Relaxed structures: Fm-3m Al(100) on Pa-3 SrN2O6(100)

8 cells of Al(100) on 1 of SrN2O6(100), with [010] along [010]; the film is strained by −3.4% and −3.4% in the plane and +3.9% along its normal. The learned potential PET-MAD placed the film on the substrate, for up to three pairs of terminations. DFT then relaxed up to 6 Å on each side of the interface, with the rest of the substrate held and the rest of the film rigid, and the same atoms of each slab alone.

The interface (Al48N20O60Sr10), relaxed in r2SCAN+rVV10:
138
Lattice="7.684 0 0 0 7.684 0 0 0 44.8" pbc="T T F"
O 5.632 3.276 6.686
O 5.904 7.111 6.684
O 7.386 2.014 6.919
O 4.137 5.858 6.926
N 6.281 2.42 7.297
N 5.249 6.258 7.299
O 5.785 1.939 8.379
O 5.745 5.778 8.382
Sr 7.615 0.006 8.622
O 2.247 1.552 8.598
Sr 3.914 3.849 8.623
O 1.594 5.395 8.602
N 2.687 1.147 9.7
N 1.154 4.989 9.704
O 2.175 0.143 10.245
O 1.659 3.982 10.246
O 3.623 1.745 10.265
O 0.217 5.588 10.269
O 5.991 0.169 10.731
O 5.527 4.004 10.739
O 7.496 1.721 10.78
O 4.031 5.565 10.779
N 6.476 1.188 11.267
N 5.048 5.03 11.268
O 5.94 1.676 12.285
O 5.586 5.518 12.285
Sr 3.842 0 12.454
Sr 0 3.842 12.454
O 2.098 2.166 12.622
O 1.744 6.008 12.622
N 2.646 2.646 13.649
N 1.195 6.488 13.649
O 3.674 2.098 14.13
O 0.168 5.94 14.13
O 2.166 3.674 14.198
O 1.676 7.516 14.198
O 7.516 2.098 14.62
O 6.008 3.674 14.552
O 4.011 5.94 14.62
O 5.518 7.516 14.552
N 6.488 2.646 15.1
N 5.037 6.488 15.1
O 5.94 2.166 16.127
O 5.586 6.008 16.127
Sr 0 0 16.296
Sr 3.842 3.842 16.296
O 2.098 1.676 16.464
O 1.744 5.518 16.464
N 2.646 1.195 17.491
N 1.195 5.037 17.491
O 2.166 0.168 18.04
O 3.674 1.744 17.971
O 1.676 4.011 18.04
O 0.168 5.586 17.971
O 6.008 0.168 18.394
O 5.518 4.011 18.394
O 7.516 1.744 18.462
O 4.011 5.586 18.462
N 6.488 1.195 18.942
N 5.037 5.037 18.942
O 5.94 1.676 19.969
O 5.586 5.518 19.969
Sr 3.842 0 20.138
Sr 0 3.842 20.138
O 2.081 2.098 20.274
O 1.762 6.01 20.296
N 2.62 2.611 21.275
N 1.256 6.466 21.346
O 2.172 3.681 21.748
O 3.608 2.058 21.818
O 0.269 5.896 21.863
O 1.743 7.489 21.876
O 6.06 3.619 22.272
O 4.232 6.022 22.285
O 7.527 2.027 22.386
O 5.714 7.587 22.433
N 6.574 2.647 22.9
N 5.187 6.558 22.887
Sr 3.796 3.957 23.791
O 6.116 2.324 24.018
O 5.624 6.037 23.957
Sr 0.351 7.383 24.095
O 1.718 2.263 24.295
O 2.196 5.692 24.317
N 2.562 1.45 24.552
Al 2.428 5.874 25.978
O 3.633 4.541 26.527
O 3.714 7.004 26.612
N 0.809 6.254 26.733
O 7.369 1.234 26.863
O 2.485 1.983 27.06
Al 7.436 4.858 27.278
Al 4.839 5.754 27.341
Al 0.817 2.537 27.416
Al 3.423 0.592 27.775
Al 5.872 1.779 27.82
Al 3.581 3.292 27.79
Al 0.127 7.462 27.884
Al 5.786 3.86 29.519
Al 5.612 7.478 29.641
Al 1.763 3.697 29.845
Al 3.71 5.579 29.867
Al 1.913 7.65 29.948
Al 7.532 1.787 30.001
Al 7.652 5.713 30.007
Al 3.879 1.895 30.095
Al 5.713 5.66 31.929
Al 1.878 1.84 32.018
Al 5.708 1.846 32.035
Al 7.62 3.747 31.98
Al 3.787 3.786 32.014
Al 1.862 5.678 31.982
Al 3.819 7.565 31.995
Al 7.613 7.608 32.026
Al 3.787 1.836 34.033
Al 7.629 1.836 34.033
Al 1.866 3.757 34.033
Al 5.708 3.757 34.033
Al 3.787 5.678 34.033
Al 7.629 5.678 34.033
Al 1.866 7.599 34.033
Al 5.708 7.599 34.033
Al 1.865 1.834 36.109
Al 5.707 1.834 36.109
Al 3.786 3.755 36.109
Al 7.628 3.755 36.109
Al 1.865 5.676 36.109
Al 5.707 5.676 36.109
Al 3.786 7.597 36.109
Al 7.628 7.597 36.109
Al 3.788 1.832 38.189
Al 7.63 1.832 38.189
Al 1.867 3.753 38.189
Al 5.709 3.753 38.189
Al 3.788 5.674 38.189
Al 7.63 5.674 38.189
Al 1.867 7.595 38.189
Al 5.709 7.595 38.189

The strained slab of Fm-3m Al(100) alone (Al48), relaxed in r2SCAN+rVV10:
48
Lattice="7.684 0 0 0 7.684 0 0 0 24" pbc="T T F"
Al 1.885 1.805 6.683
Al 5.753 1.801 6.683
Al 3.821 3.711 6.683
Al 7.659 3.737 6.683
Al 1.911 5.643 6.683
Al 5.727 5.647 6.683
Al 3.817 7.579 6.683
Al 7.663 7.553 6.683
Al 3.819 1.804 8.808
Al 7.661 1.804 8.808
Al 1.898 3.724 8.808
Al 5.74 3.724 8.808
Al 3.819 5.645 8.808
Al 7.661 5.645 8.808
Al 1.898 7.566 8.808
Al 5.74 7.566 8.808
Al 1.899 1.804 10.932
Al 5.739 1.804 10.932
Al 3.819 3.726 10.932
Al 7.661 3.724 10.932
Al 1.897 5.646 10.932
Al 5.741 5.645 10.932
Al 3.819 7.566 10.932
Al 7.661 7.568 10.932
Al 3.819 1.804 13.03
Al 7.661 1.804 13.03
Al 1.898 3.725 13.03
Al 5.74 3.725 13.03
Al 3.819 5.646 13.03
Al 7.661 5.646 13.03
Al 1.898 7.567 13.03
Al 5.74 7.567 13.03
Al 1.897 1.802 15.105
Al 5.739 1.802 15.105
Al 3.818 3.723 15.105
Al 7.66 3.723 15.105
Al 1.897 5.644 15.105
Al 5.739 5.644 15.105
Al 3.818 7.565 15.105
Al 7.66 7.565 15.105
Al 3.82 1.8 17.186
Al 7.662 1.8 17.186
Al 1.899 3.721 17.186
Al 5.741 3.721 17.186
Al 3.82 5.643 17.186
Al 7.662 5.643 17.186
Al 1.899 7.564 17.186
Al 5.741 7.564 17.186
